Relaxed surfaces of Mn2AsSb (P-6m2)

Miller indices refer to the conventional cell with roughly a = 4.0 Å, c = 5.7 Å. A slab's termination, or an adsorbate's site, needn't be the most stable one. Unless it was free, the lattice is the bulk crystal's, which may come from another functional.

A (20-23) slab (7 As, 14 Mn and 7 Sb atoms, net moment 46.6 μB), relaxed in RPBE with the first 12 atoms held:
28
Lattice="3.9323 0 0 1.9662 15.3624 0 0 0 22.5905" pbc="T T F"
Mn 1.966 1.017 9.683
As 3.932 10.078 10.152
Mn 1.966 11.835 10.197
Sb 3.932 13.73 10.364
Mn 3.932 7.566 10.955
As 3.932 1.264 11.424
Mn 1.966 3.022 11.468
Sb 3.932 4.916 11.636
Mn 1.966 14.115 12.227
As 1.966 7.813 12.695
Mn 3.932 9.571 12.74
Sb 1.966 11.465 12.907
Sb 3.932 0.707 7.722
As 1.966 12.361 7.655
Mn 3.932 14.003 7.729
Mn 1.966 9.932 8.433
As 1.966 3.721 8.58
Mn 3.932 5.438 8.938
Sb 1.966 7.29 8.872
Mn 3.932 2.93 9.619
Mn 1.966 5.334 13.574
Mn 3.932 0.874 13.966
As 3.932 14.468 13.988
Sb 1.966 2.725 14.298
Mn 3.932 12.006 14.672
As 3.932 5.858 15.179
Mn 1.966 7.567 15.17
Sb 3.932 9.423 15.59

A (20-23) slab (7 As, 14 Mn and 7 Sb atoms, net moment 46.8 μB), relaxed in RPBE with the first 15 atoms held:
28
Lattice="3.9323 0 0 1.9662 15.3624 0 0 0 22.5905" pbc="T T F"
Sb 3.932 9.423 5.75
As 3.932 5.858 6.161
Mn 1.966 7.567 6.17
Mn 3.932 12.006 6.669
Sb 1.966 2.725 7.042
Mn 3.932 0.874 7.374
As 3.932 14.468 7.352
Mn 1.966 5.334 7.766
Sb 1.966 11.465 8.433
As 1.966 7.813 8.645
Mn 3.932 9.571 8.6
Mn 1.966 14.115 9.114
Sb 3.932 4.916 9.705
As 3.932 1.264 9.917
Mn 1.966 3.022 9.872
Mn 3.932 7.634 10.52
Sb 3.932 13.83 10.911
As 3.932 10.219 11.124
Mn 1.966 11.996 11.105
Mn 3.932 2.922 11.726
Mn 1.966 1.028 11.774
Mn 3.932 5.452 12.414
Sb 1.966 7.319 12.574
As 1.966 3.718 12.754
Mn 1.966 9.988 12.798
Mn 3.932 13.998 13.577
Sb 3.932 0.705 13.688
As 1.966 12.383 13.656

A (20-23) slab with O added as an adsorbate (14 As, 28 Mn, 1 O and 14 Sb atoms, net moment 92.9 μB), relaxed in RPBE with the first 30 atoms held:
57
Lattice="7.8646 0 0 1.9662 15.3624 0 0 0 22.5905" pbc="T T F"
Sb 3.932 9.423 5.75
Sb 7.865 9.423 5.75
As 3.932 5.858 6.161
As 7.865 5.858 6.161
Mn 1.966 7.567 6.17
Mn 5.898 7.567 6.17
Mn 3.932 12.006 6.669
Mn 7.865 12.006 6.669
Sb 1.966 2.725 7.042
Sb 5.898 2.725 7.042
Mn 3.932 0.874 7.374
Mn 7.865 0.874 7.374
As 3.932 14.468 7.352
As 7.865 14.468 7.352
Mn 1.966 5.334 7.766
Mn 5.898 5.334 7.766
Sb 1.966 11.465 8.433
Sb 5.898 11.465 8.433
As 1.966 7.813 8.645
As 5.898 7.813 8.645
Mn 3.932 9.571 8.6
Mn 7.865 9.571 8.6
Mn 1.966 14.115 9.114
Mn 5.898 14.115 9.114
Sb 3.932 4.916 9.705
Sb 7.865 4.916 9.705
As 3.932 1.264 9.917
As 7.865 1.264 9.917
Mn 1.966 3.022 9.872
Mn 5.898 3.022 9.872
Mn 3.941 7.628 10.512
Mn 7.85 7.628 10.513
Sb 3.93 13.83 10.915
Sb 7.867 13.829 10.913
As 3.918 10.202 11.131
As 7.877 10.205 11.129
Mn 1.967 11.978 11.097
Mn 5.899 12.001 11.125
Mn 3.928 2.934 11.716
Mn 7.866 2.909 11.744
Mn 1.966 1.035 11.764
Mn 5.897 1.034 11.76
Mn 3.903 5.458 12.406
Mn 7.887 5.456 12.407
Sb 1.962 7.345 12.534
Sb 5.896 7.303 12.574
As 5.897 3.737 12.724
As 1.966 3.737 12.755
Mn 5.898 9.973 12.792
Mn 1.964 10.007 12.86
As 1.963 12.633 13.62
Mn 4.09 14.089 13.586
Mn 7.706 14.092 13.583
Sb 7.863 0.724 13.689
Sb 3.933 0.849 13.705
As 5.9 12.346 13.704
O 1.954 11.006 14.443

A (20-23) slab with O added as an adsorbate (14 As, 28 Mn, 1 O and 14 Sb atoms, net moment 92.8 μB), relaxed in RPBE with the first 26 atoms held:
57
Lattice="7.8646 0 0 1.9662 15.3624 0 0 0 22.5905" pbc="T T F"
As 1.966 12.361 6.405
As 5.898 12.361 6.405
Sb 3.932 0.707 6.472
Sb 7.865 0.707 6.472
Mn 3.932 14.003 6.479
Mn 7.865 14.003 6.479
Mn 1.966 9.932 7.183
Mn 5.898 9.932 7.183
As 1.966 3.721 7.33
As 5.898 3.721 7.33
Sb 1.966 7.29 7.622
Sb 5.898 7.29 7.622
Mn 3.932 5.438 7.688
Mn 7.865 5.438 7.688
Mn 1.966 1.017 8.433
Mn 5.898 1.017 8.433
Mn 3.932 2.93 8.369
Mn 7.865 2.93 8.369
As 3.932 10.078 8.902
As 7.865 10.078 8.902
Mn 1.966 11.835 8.947
Mn 5.898 11.835 8.947
Sb 3.932 13.73 9.114
Sb 7.865 13.73 9.114
Mn 3.932 7.566 9.705
Mn 7.865 7.566 9.705
As 3.935 1.193 10.183
As 7.865 1.163 10.164
Sb 3.931 4.832 10.392
Sb 7.867 4.834 10.391
Mn 1.958 2.853 10.576
Mn 5.909 2.854 10.583
Mn 1.964 14.005 11.017
Mn 5.9 14.076 10.981
As 5.898 7.723 11.306
As 1.967 7.806 11.349
Sb 1.966 11.26 11.495
Mn 4.05 9.509 11.587
Mn 7.748 9.508 11.588
Sb 5.898 11.547 11.956
Mn 1.967 5.282 12.298
Mn 5.9 5.265 12.315
Mn 3.926 0.875 12.714
Mn 7.869 0.875 12.675
As 3.926 14.428 12.696
As 7.872 14.43 12.698
Sb 1.958 2.701 13.305
Sb 5.906 2.688 13.31
Mn 3.517 12.019 13.595
Mn 8.28 12.019 13.596
Mn 1.969 7.531 13.835
Mn 5.896 7.546 13.798
As 3.932 5.826 13.881
As 7.868 5.824 13.881
Sb 3.929 9.338 14.372
Sb 7.868 9.334 14.371
O 1.967 12.251 14.561
